Relaxed structures: Im-3m Na(110) on Pnma Ni2Ge(001)

3 cells of Na(110) on 2 of Ni2Ge(001), with [1-1-1] along [010]; the film is strained by +4.5% and −1.3% in the plane and −0.7% along its normal. The learned potential PET-MAD placed the film on the substrate, for up to three pairs of terminations. DFT then relaxed up to 6 Å on each side of the interface, with the rest of the substrate held and the rest of the film rigid, and the same atoms of each slab alone.

The interface (Ge16Na12Ni32), relaxed in r2SCAN+rVV10:
60
Lattice="3.7867 0 0 0 10.1109 0 0 0 38.4" pbc="T T F"
Ge 2.839 0.935 7.16
Ge 2.839 5.99 7.16
Ni 2.838 3.397 7.607
Ni 2.838 8.453 7.607
Ni 0.946 1.75 8.342
Ni 0.946 6.806 8.342
Ge 0.946 4.139 8.664
Ge 0.946 9.194 8.664
Ni 2.84 0.259 9.516
Ni 2.84 5.314 9.516
Ni 2.84 2.771 10.033
Ni 2.84 7.827 10.033
Ge 0.947 1.485 10.7
Ge 0.947 6.54 10.7
Ni 0.946 4.196 11.065
Ni 0.946 9.251 11.065
Ni 2.84 0.862 11.97
Ni 2.84 5.917 11.97
Ge 2.84 3.592 12.333
Ge 2.84 8.647 12.333
Ni 0.947 2.302 13.016
Ni 0.947 7.357 13.016
Ni 0.947 4.83 13.612
Ni 0.947 9.885 13.612
Ge 2.84 1.064 14.294
Ge 2.84 6.119 14.294
Ni 2.84 3.397 14.675
Ni 2.84 8.453 14.675
Ni 0.947 1.655 15.542
Ni 0.947 6.743 15.523
Ge 0.947 3.996 15.928
Ge 0.947 9.072 15.891
Ni 2.841 0.26 16.649
Ni 2.841 5.305 16.607
Ni 2.843 2.771 17.146
Ni 2.84 7.823 17.197
Ge 0.947 6.428 17.848
Ge 0.95 1.516 17.919
Ni 0.948 9.259 18.151
Ni 0.95 4.06 18.256
Ni 2.845 1.026 19.219
Ni 2.84 5.967 19.178
Ge 2.843 8.77 19.7
Ni 0.947 7.438 19.941
Ge 2.844 3.695 20.014
Ni 0.952 2.349 20.169
Ni 0.947 5.07 20.416
Ni 0.954 10.037 20.378
Na 2.824 6.88 22.081
Na 2.868 0.898 22.2
Na 1.017 3.756 22.805
Na 1.102 9.129 25.125
Na 3.679 5.748 25.537
Na 2.588 2.301 25.634
Na 3.781 0.689 28.375
Na 1.256 4.06 28.375
Na 2.518 7.43 28.375
Na 2.519 2.379 31.31
Na 3.781 5.749 31.31
Na 1.256 9.119 31.31

The strained slab of Im-3m Na(110) alone (Na12), relaxed in r2SCAN+rVV10:
12
Lattice="3.7867 0 0 0 10.1109 0 0 0 22.4" pbc="T T F"
Na 0.041 0.719 6.834
Na 2.556 7.458 6.825
Na 1.283 4.087 6.852
Na 2.562 2.406 9.71
Na 0.003 5.785 9.713
Na 1.303 9.147 9.706
Na 0.007 0.706 12.64
Na 1.269 4.076 12.64
Na 2.532 7.446 12.64
Na 2.532 2.395 15.575
Na 0.007 5.765 15.575
Na 1.27 9.135 15.575

The interface (Ge16Na12Ni32), relaxed in r2SCAN+rVV10:
60
Lattice="3.7867 0 0 0 10.1109 0 0 0 38.4" pbc="T T F"
Ni 0.951 1.645 7.229
Ni 0.951 6.701 7.229
Ge 0.949 4.091 7.33
Ge 0.949 9.147 7.33
Ni 2.841 0.263 8.211
Ni 2.841 5.319 8.211
Ni 2.841 2.823 8.517
Ni 2.841 7.878 8.517
Ge 0.947 1.541 9.453
Ge 0.947 6.596 9.453
Ni 0.947 4.196 9.742
Ni 0.947 9.252 9.742
Ni 2.842 0.865 10.651
Ni 2.842 5.921 10.651
Ge 2.842 3.58 10.969
Ge 2.842 8.635 10.969
Ni 0.948 2.318 11.741
Ni 0.948 7.373 11.741
Ni 0.947 4.83 12.284
Ni 0.947 9.885 12.284
Ge 2.84 1.064 12.967
Ge 2.84 6.119 12.967
Ni 2.84 3.397 13.347
Ni 2.84 8.453 13.347
Ni 0.947 1.658 14.207
Ni 0.947 6.714 14.207
Ge 0.947 3.991 14.588
Ge 0.947 9.047 14.588
Ni 2.84 0.23 15.287
Ni 2.84 5.293 15.287
Ni 2.841 2.739 15.837
Ni 2.838 7.813 15.864
Ge 0.947 1.477 16.587
Ge 0.945 6.565 16.595
Ni 0.947 4.226 16.902
Ni 0.944 9.251 16.931
Ni 2.841 0.891 17.839
Ni 2.838 5.952 17.828
Ge 2.84 3.55 18.071
Ge 2.837 8.618 18.165
Ni 0.951 2.253 19.004
Ni 0.942 7.31 19.02
Ni 0.952 4.796 19.358
Ni 0.939 9.855 19.387
Ge 2.841 6.016 20.23
Ge 2.83 1.04 20.257
Ni 2.858 3.427 20.302
Ni 2.83 8.435 20.428
Na 0.999 3.355 22.286
Na 0.939 6.891 22.273
Na 0.895 10.063 22.342
Na 2.903 1.766 25.281
Na 2.208 8.419 25.315
Na 0.245 5.11 25.41
Na 0.502 0.048 28.252
Na 1.765 3.418 28.252
Na 3.027 6.789 28.252
Na 3.027 1.737 31.186
Na 0.502 5.108 31.186
Na 1.765 8.478 31.186

The interface (Ge16Na12Ni32), relaxed in r2SCAN+rVV10:
60
Lattice="3.7867 0 0 0 10.1109 0 0 0 38.4" pbc="T T F"
Ni 2.838 0.05 7.194
Ni 2.838 5.106 7.194
Ni 2.838 2.7 7.618
Ni 2.838 7.755 7.618
Ge 0.946 1.385 7.786
Ge 0.946 6.44 7.786
Ni 0.946 4.139 8.454
Ni 0.946 9.194 8.454
Ni 2.845 0.848 9.414
Ni 2.845 5.903 9.414
Ge 2.84 3.575 9.75
Ge 2.84 8.63 9.75
Ni 0.949 2.26 10.439
Ni 0.949 7.315 10.439
Ni 0.947 4.797 10.993
Ni 0.947 9.852 10.993
Ge 2.84 1.056 11.711
Ge 2.84 6.111 11.711
Ni 2.84 3.397 12.088
Ni 2.84 8.453 12.088
Ni 0.947 1.658 12.948
Ni 0.947 6.714 12.948
Ge 0.947 3.991 13.329
Ge 0.947 9.047 13.329
Ni 2.84 0.226 14.011
Ni 2.84 5.281 14.011
Ni 2.84 2.753 14.608
Ni 2.84 7.809 14.608
Ge 0.947 1.46 15.298
Ge 0.947 6.504 15.281
Ni 0.947 4.168 15.66
Ni 0.946 9.258 15.684
Ni 2.84 5.921 16.531
Ni 2.84 0.887 16.588
Ge 2.84 3.57 16.922
Ge 2.839 8.667 16.934
Ni 0.947 2.278 17.611
Ni 0.945 7.366 17.551
Ni 0.948 4.773 18.141
Ni 0.944 9.858 18.282
Ge 2.84 5.982 18.871
Ge 2.838 0.98 18.994
Ni 2.844 3.357 19.292
Ni 2.833 8.327 19.279
Ni 0.946 6.665 19.947
Ni 0.946 1.794 20.084
Ge 0.954 4.215 20.486
Ge 0.936 8.972 20.544
Na 2.849 6.779 22.08
Na 2.808 0.282 22.236
Na 2.865 3.334 22.512
Na 1.351 5.201 25.303
Na 0.801 1.696 25.37
Na 3.107 8.482 25.406
Na 1.753 0.052 28.29
Na 3.016 3.422 28.29
Na 0.491 6.792 28.29
Na 0.491 1.741 31.224
Na 1.754 5.111 31.224
Na 3.016 8.482 31.224
